Relaxed surfaces of Ru2PtPdTe8 (P-1)

Miller indices refer to the conventional cell with roughly a = 6.5 Å, b = 6.5 Å, c = 6.5 Å, alpha = 90.0°, beta = 89.5°, gamma = 90.0°. A slab's termination, or an adsorbate's site, needn't be the most stable one. Unless it was free, the lattice is the bulk crystal's, which may come from another functional.

A (010) slab (2 Pd, 2 Pt, 4 Ru and 16 Te atoms), relaxed in r2SCAN+rVV10 with the first 12 atoms held:
24
Lattice="6.5173 0 0 0.0548 6.5125 0 0 0 25.9692" pbc="T T F"
Te 2.381 0.803 10.467
Te 0.842 4.167 10.524
Ru 6.514 0.018 11.344
Pt 3.282 3.274 11.344
Te 5.723 2.382 12.165
Te 4.184 5.746 12.221
Te 0.916 5.764 13.748
Te 2.478 2.392 13.78
Ru 3.253 0.027 14.613
Pd 6.539 3.283 14.613
Te 4.083 4.175 15.446
Te 5.645 0.802 15.479
Te 2.371 2.207 7.186
Te 0.925 5.525 7.185
Pd 0.033 3.143 8.145
Ru 3.19 6.448 8.235
Te 4.03 4.01 8.683
Te 5.634 0.675 8.815
Te 2.38 0.722 17.129
Te 0.797 4.028 17.337
Ru 6.458 6.463 17.738
Pt 3.295 3.168 17.813
Te 5.591 2.218 18.771
Te 4.174 5.535 18.757

A (100) slab (2 Pd, 2 Pt, 4 Ru and 16 Te atoms), relaxed in r2SCAN+rVV10 with the first 12 atoms held:
24
Lattice="6.5173 0 0 0.0036 6.5379 0 0 0 25.8707" pbc="T T F"
Te 2.54 4.078 10.364
Te 5.785 5.693 10.359
Pd 0.084 3.242 11.253
Pt 3.345 6.511 11.253
Te 0.901 0.791 12.148
Te 4.145 2.407 12.143
Te 0.978 4.101 13.736
Te 4.246 5.627 13.722
Ru 3.37 3.233 14.51
Ru 0.113 6.502 14.51
Te 2.494 0.839 15.297
Te 5.762 2.366 15.283
Te 1.034 4.159 7.202
Te 4.287 5.608 7.212
Ru 3.344 3.309 8.142
Ru 0.078 6.46 8.136
Te 2.505 0.836 8.632
Te 5.764 2.391 8.575
Te 2.788 4.026 17.063
Te 6.024 5.723 17.055
Pt 3.567 0.041 17.659
Pd 0.311 3.126 17.689
Te 1.246 0.831 18.742
Te 4.469 2.281 18.735

A (001) slab (2 Pd, 2 Pt, 4 Ru and 16 Te atoms), relaxed in r2SCAN+rVV10 with the first 12 atoms held:
24
Lattice="6.5379 0 0 -0.0178 6.5127 0 0 0 25.9492" pbc="T T F"
Te 0.806 4.103 10.539
Te 4.116 5.692 10.477
Pd 3.256 3.201 11.35
Ru 6.516 6.458 11.35
Te 2.397 0.711 12.222
Te 5.707 2.3 12.16
Te 5.64 5.651 13.727
Te 2.42 4.07 13.812
Pt 6.524 3.174 14.608
Ru 3.246 6.43 14.608
Te 4.09 2.278 15.404
Te 0.869 0.697 15.489
Te 2.254 4.08 7.173
Te 5.51 5.523 7.213
Pt 6.434 3.198 8.161
Ru 3.236 6.34 8.208
Te 3.992 2.301 8.643
Te 0.772 0.704 8.799
Te 4.016 5.696 17.165
Te 0.691 4.067 17.269
Ru 6.51 0.035 17.728
Pd 3.155 3.172 17.8
Te 2.239 0.819 18.76
Te 5.54 2.288 18.779

A (101) slab (3 Pd, 3 Pt, 6 Ru and 24 Te atoms), relaxed in r2SCAN+rVV10 with the first 14 atoms held:
36
Lattice="6.5379 0 0 -0.0214 9.1747 0 0 0 28.204" pbc="T T F"
Te 2.437 4.659 11.742
Te 5.725 2.24 11.836
Ru 0.014 0.007 12.938
Pt 0.004 4.594 12.938
Te 4.13 8.022 12.868
Te 2.415 1.165 13.008
Te 0.82 6.948 14.04
Te 4.108 4.529 14.135
Te 5.676 1.127 15.185
Ru 3.281 2.302 15.251
Te 0.887 3.477 15.318
Pd 3.271 6.889 15.251
Te 2.455 0.075 16.368
Te 5.721 6.83 16.462
Te 6.289 6.914 7.282
Te 4.246 3.466 8.317
Te 2.457 5.733 8.325
Ru 6.525 4.639 8.609
Pt 6.403 9.087 8.664
Te 3.873 9.128 9.246
Te 0.888 2.27 9.255
Pd 3.281 2.285 10.646
Te 5.654 5.773 10.626
Ru 3.245 6.905 10.679
Te 0.895 8.042 10.785
Te 4.172 3.452 17.419
Pt 0.04 0.021 17.525
Ru -0.003 4.589 17.505
Te 2.396 5.701 17.564
Te 4.192 0.012 18.879
Te 0.597 2.348 18.925
Pd 3.168 2.372 19.549
Ru 3.277 6.836 19.576
Te 0.986 8.032 19.832
Te 5.74 5.724 19.869
Te 3.042 4.594 20.901
